Relaxed crystal structures

Y7Ru2Te2 (Imm2), relaxed in r2SCAN:
{"group": "Imm2", "cell": {"a": 3.98, "b": 15.972, "c": 9.331}, "sites": [["Y", "2a", 0, 0, 0], ["Y", "4d", 0, 0.1334, 0.4117], ["Y", "4d", 0, 0.3155, 0.621], ["Y", "4d", 0, 0.3493, 0.2565], ["Ru", "4d", 0, 0.2407, 0.9274], ["Te", "2a", 0, 0, 0.6627], ["Te", "2b", 0, 0.5, 0.7593]]}

Y(SeH)2Br (P21/m), relaxed in r2SCAN:
{"group": "P2_1/m", "cell": {"a": 7.989, "b": 4.037, "c": 8.46, "beta": 102.64}, "sites": [["Y", "2e", 0.1286, 0.25, 0.2738], ["H", "2e", 0.2645, 0.25, 0.8388], ["H", "2e", 0.6539, 0.25, 0.3802], ["Se", "2e", 0.1068, 0.25, 0.9005], ["Se", "2e", 0.8362, 0.25, 0.4616], ["Br", "2e", 0.6213, 0.25, 0.7716]]}

Y2Sc2Ge2O (I4/mmm), no spin, relaxed in r2SCAN:
{"group": "I4/mmm", "cell": {"a": 4.235, "c": 15.424}, "sites": [["Y", "4e", 0, 0, 0.1731], ["Sc", "4c", 0, 0.5, 0], ["Ge", "4e", 0, 0, 0.3684], ["O", "2a", 0, 0, 0]]}
